Relaxed structures: Zn3InAlSe6

In Zn3InAlSe6, one Se atom in 18 (next to 1 In and 3 Zn) was replaced by Cl, As or Sb. All runs used one cell of 33 atoms, in which the atoms and the lattice relaxed.

Cl substituting for Se (next to 1 In and 3 Zn) in Zn3InAlSe6 (R3), 1 in 18, spin-polarized, relaxed in r2SCAN:
33
Lattice="-6.9292 0 0 -3.4646 -6.0009 0 0 0 19.8398" pbc="T T T"
Se -3.465 -2 0.623
Se -6.929 -4.001 0.845
Se 0 0 1.076
In -3.465 -2 3.199
Al -6.929 -4.001 3.286
Se -8.151 -5.896 4.1
Se -4.677 -4.111 4.1
Se -7.959 -1.995 4.1
Zn -7.817 -5.908 6.516
Zn -4.834 -3.816 6.516
Zn -8.137 -2.278 6.516
Cl 0 0 6.877
Se -3.465 -2 7.541
Se -6.929 -4.001 7.652
In 0 0 9.94
Al -3.465 -2 10.172
Se -7.863 -5.931 10.833
Se -4.79 -3.843 10.833
Se -8.135 -2.227 10.833
Zn -4.509 -3.847 13.266
Zn -1.343 -1.981 13.266
Zn -4.542 -0.173 13.266
Se -6.929 -4.001 13.955
Se 0 0 14.113
Se -3.465 -2 14.357
In -6.929 -4.001 16.532
Al 0 0 16.559
Se -4.474 -3.985 17.378
Se -1.241 -1.882 17.378
Se -4.679 -0.134 17.378
Zn -8.277 -5.956 19.816
Zn -4.562 -4.19 19.816
Zn -7.949 -1.856 19.816

Cl substituting for Se (next to 1 In and 3 Zn) in Zn3InAlSe6 (R3), 1 in 18, spin-polarized, relaxed in PBEsol (doubtful):
33
Lattice="-6.867 0 0 -3.4335 -5.947 0 0 0 19.5728" pbc="T T T"
Se -3.434 -1.982 0.624
Se -6.867 -3.965 0.814
Se 0 0 1.107
In -3.434 -1.982 3.195
Al -6.867 -3.965 3.255
Se -8.153 -5.839 4.053
Se -4.601 -4.142 4.053
Se -7.847 -1.914 4.053
Zn -7.752 -5.842 6.442
Zn -4.799 -3.792 6.442
Zn -8.05 -2.26 6.442
Cl 0 0 6.939
Se -3.434 -1.982 7.425
Se -6.867 -3.965 7.61
In 0 0 9.856
Al -3.434 -1.982 10.026
Se -7.715 -5.805 10.643
Se -4.849 -3.779 10.643
Se -8.037 -2.31 10.643
Zn -4.478 -3.802 13.052
Zn -1.335 -1.977 13.052
Zn -4.487 -0.168 13.052
Se -6.867 -3.965 13.753
Se 0 0 13.858
Se -3.434 -1.982 14.171
In -6.867 -3.965 16.323
Al 0 0 16.311
Se -4.398 -3.898 17.124
Se -1.292 -1.86 17.124
Se -4.61 -0.189 17.124
Zn -8.21 -5.908 19.545
Zn -4.513 -4.156 19.545
Zn -7.878 -1.83 19.545

Cl substituting for Se (next to 1 In and 3 Zn) in Zn3InAlSe6 (R3), 1 in 18, spin-polarized, relaxed in r2SCAN+D3(BJ):
33
Lattice="-6.8762 0 0 -3.4381 -5.9549 0 0 0 19.7083" pbc="T T T"
Se -3.438 -1.985 0.624
Se -6.876 -3.97 0.832
Se 0 0 1.091
In -3.438 -1.985 3.189
Al -6.876 -3.97 3.263
Se -8.116 -5.847 4.072
Se -4.631 -4.106 4.072
Se -7.881 -1.958 4.072
Zn -7.765 -5.856 6.478
Zn -4.798 -3.797 6.478
Zn -8.065 -2.257 6.478
Cl 0 0 6.844
Se -3.438 -1.985 7.489
Se -6.876 -3.97 7.629
In 0 0 9.871
Al -3.438 -1.985 10.096
Se -7.789 -5.867 10.752
Se -4.777 -3.812 10.752
Se -8.062 -2.231 10.752
Zn -4.475 -3.815 13.17
Zn -1.334 -1.968 13.17
Zn -4.505 -0.172 13.17
Se -6.876 -3.97 13.863
Se 0 0 14.007
Se -3.438 -1.985 14.277
In -6.876 -3.97 16.43
Al 0 0 16.443
Se -4.423 -3.933 17.258
Se -1.258 -1.864 17.258
Se -4.633 -0.158 17.258
Zn -8.216 -5.913 19.682
Zn -4.523 -4.159 19.682
Zn -7.889 -1.838 19.682

As substituting for Se (next to 1 In and 3 Zn) in Zn3InAlSe6 (R3), 1 in 18, relaxed in r2SCAN:
33
Lattice="-6.9269 0 0 -3.4634 -5.9988 0 0 0 19.6859" pbc="T T T"
Se -3.463 -2 0.644
Se -6.927 -3.999 0.838
Se 0 0 1.038
In -3.463 -2 3.245
Al -6.927 -3.999 3.303
Se -8.163 -5.887 4.083
Se -4.674 -4.126 4.083
Se -7.943 -1.985 4.083
Zn -8.032 -5.882 6.563
Zn -4.744 -4.014 6.563
Zn -8.005 -2.101 6.563
As 0 0 7.195
Se -3.463 -2 7.427
Se -6.927 -3.999 7.575
In 0 0 9.762
Al -3.463 -2 9.923
Se -7.939 -5.972 10.685
Se -4.712 -3.89 10.685
Se -8.129 -2.136 10.685
Zn -4.5 -3.87 13.125
Zn -1.326 -1.962 13.125
Zn -4.565 -0.167 13.125
Se -6.927 -3.999 13.794
Se 0 0 13.985
Se -3.463 -2 14.185
In -6.927 -3.999 16.385
Al 0 0 16.439
Se -4.472 -3.974 17.221
Se -1.249 -1.886 17.221
Se -4.669 -0.139 17.221
Zn -8.249 -5.96 19.677
Zn -4.568 -4.163 19.677
Zn -7.964 -1.874 19.677

As substituting for Se (next to 1 In and 3 Zn) in Zn3InAlSe6 (R3), 1 in 18, relaxed in PBEsol:
33
Lattice="-6.8594 0 0 -3.4297 -5.9404 0 0 0 19.5251" pbc="T T T"
Se -3.43 -1.98 0.639
Se -6.859 -3.96 0.81
Se 0 0 1.072
In -3.43 -1.98 3.233
Al -6.859 -3.96 3.274
Se -8.144 -5.828 4.045
Se -4.6 -4.139 4.045
Se -7.834 -1.914 4.045
Zn -7.942 -5.817 6.503
Zn -4.71 -3.969 6.503
Zn -7.926 -2.094 6.503
As 0 0 7.134
Se -3.43 -1.98 7.346
Se -6.859 -3.96 7.561
In 0 0 9.695
Al -3.43 -1.98 9.842
Se -7.83 -5.861 10.59
Se -4.728 -3.85 10.59
Se -8.021 -2.169 10.59
Zn -4.456 -3.824 13.013
Zn -1.32 -1.947 13.013
Zn -4.514 -0.17 13.013
Se -6.859 -3.96 13.682
Se 0 0 13.849
Se -3.43 -1.98 14.11
In -6.859 -3.96 16.268
Al 0 0 16.303
Se -4.397 -3.884 17.074
Se -1.297 -1.865 17.074
Se -4.595 -0.191 17.074
Zn -8.176 -5.905 19.51
Zn -4.517 -4.129 19.51
Zn -7.885 -1.847 19.51

As substituting for Se (next to 1 In and 3 Zn) in Zn3InAlSe6 (R3), 1 in 18, relaxed in r2SCAN+D3(BJ):
33
Lattice="-6.8734 0 0 -3.4367 -5.9526 0 0 0 19.5682" pbc="T T T"
Se -3.437 -1.984 0.644
Se -6.873 -3.968 0.824
Se 0 0 1.054
In -3.437 -1.984 3.234
Al -6.873 -3.968 3.277
Se -8.127 -5.837 4.055
Se -4.628 -4.119 4.055
Se -7.865 -1.949 4.055
Zn -7.967 -5.832 6.519
Zn -4.712 -3.983 6.519
Zn -7.941 -2.089 6.519
As 0 0 7.158
Se -3.437 -1.984 7.374
Se -6.873 -3.968 7.556
In 0 0 9.714
Al -3.437 -1.984 9.859
Se -7.86 -5.904 10.616
Se -4.704 -3.855 10.616
Se -8.056 -2.146 10.616
Zn -4.466 -3.835 13.044
Zn -1.319 -1.95 13.044
Zn -4.525 -0.167 13.044
Se -6.873 -3.968 13.715
Se 0 0 13.893
Se -3.437 -1.984 14.122
In -6.873 -3.968 16.296
Al 0 0 16.336
Se -4.421 -3.923 17.114
Se -1.266 -1.867 17.114
Se -4.623 -0.163 17.114
Zn -8.189 -5.918 19.555
Zn -4.528 -4.133 19.555
Zn -7.904 -1.854 19.555

Sb substituting for Se (next to 1 In and 3 Zn) in Zn3InAlSe6 (R3), 1 in 18, relaxed in r2SCAN:
33
Lattice="-6.9605 0 0 -3.4802 -6.0279 0 0 0 19.8497" pbc="T T T"
Se -3.48 -2.009 0.595
Se -6.96 -4.019 0.81
Se 0 0 1.044
In -3.48 -2.009 3.183
Al -6.96 -4.019 3.261
Se -8.151 -5.922 4.082
Se -4.717 -4.098 4.082
Se -8.013 -2.036 4.082
Zn -7.914 -5.922 6.537
Zn -4.835 -3.893 6.537
Zn -8.132 -2.241 6.537
Sb 0 0 7.239
Se -3.48 -2.009 7.522
Se -6.96 -4.019 7.637
In 0 0 9.977
Al -3.48 -2.009 10.074
Se -7.967 -6.009 10.835
Se -4.734 -3.895 10.835
Se -8.181 -2.152 10.835
Zn -4.521 -3.872 13.284
Zn -1.347 -1.979 13.284
Zn -4.573 -0.177 13.284
Se -6.96 -4.019 13.939
Se 0 0 14.119
Se -3.48 -2.009 14.354
In -6.96 -4.019 16.53
Al 0 0 16.571
Se -4.503 -4.013 17.367
Se -1.234 -1.893 17.367
Se -4.704 -0.122 17.367
Zn -8.308 -5.985 19.818
Zn -4.584 -4.202 19.818
Zn -7.99 -1.869 19.818

Sb substituting for Se (next to 1 In and 3 Zn) in Zn3InAlSe6 (R3), 1 in 18, relaxed in PBEsol:
33
Lattice="-6.8913 0 0 -3.4457 -5.968 0 0 0 19.6912" pbc="T T T"
Se -3.446 -1.989 0.591
Se -6.891 -3.979 0.779
Se 0 0 1.076
Al -6.891 -3.979 3.231
In -3.446 -1.989 3.173
Se -8.132 -5.86 4.047
Se -4.642 -4.112 4.047
Se -7.9 -1.964 4.047
Zn -7.826 -5.853 6.478
Zn -4.801 -3.851 6.478
Zn -8.047 -2.232 6.478
Sb 0 0 7.182
Se -3.446 -1.989 7.444
Se -6.891 -3.979 7.624
In 0 0 9.91
Al -3.446 -1.989 9.991
Se -7.856 -5.898 10.742
Se -4.747 -3.854 10.742
Se -8.071 -2.184 10.742
Zn -4.476 -3.826 13.173
Zn -1.339 -1.963 13.173
Zn -4.521 -0.178 13.173
Se -6.891 -3.979 13.829
Se 0 0 13.982
Se -3.446 -1.989 14.278
In -6.891 -3.979 16.415
Al 0 0 16.437
Se -4.425 -3.921 17.221
Se -1.283 -1.872 17.221
Se -4.629 -0.175 17.221
Zn -8.232 -5.929 19.655
Zn -4.532 -4.165 19.655
Zn -7.91 -1.843 19.655

Sb substituting for Se (next to 1 In and 3 Zn) in Zn3InAlSe6 (R3), 1 in 18, relaxed in r2SCAN+D3(BJ):
33
Lattice="-6.9057 0 0 -3.4528 -5.9805 0 0 0 19.7277" pbc="T T T"
Se -3.453 -1.993 0.596
Se -6.906 -3.987 0.796
Se 0 0 1.06
Al -6.906 -3.987 3.236
In -3.453 -1.993 3.173
Se -8.117 -5.871 4.054
Se -4.669 -4.094 4.054
Se -7.932 -1.997 4.054
Zn -7.85 -5.869 6.494
Zn -4.804 -3.864 6.494
Zn -8.064 -2.228 6.494
Sb 0 0 7.2
Se -3.453 -1.993 7.468
Se -6.906 -3.987 7.62
In 0 0 9.926
Al -3.453 -1.993 10.005
Se -7.886 -5.939 10.762
Se -4.725 -3.859 10.762
Se -8.106 -2.162 10.762
Zn -4.488 -3.838 13.198
Zn -1.338 -1.968 13.198
Zn -4.532 -0.175 13.198
Se -6.906 -3.987 13.857
Se 0 0 14.021
Se -3.453 -1.993 14.285
In -6.906 -3.987 16.438
Al 0 0 16.464
Se -4.45 -3.959 17.256
Se -1.252 -1.874 17.256
Se -4.657 -0.147 17.256
Zn -8.245 -5.941 19.694
Zn -4.543 -4.17 19.694
Zn -7.928 -1.85 19.694
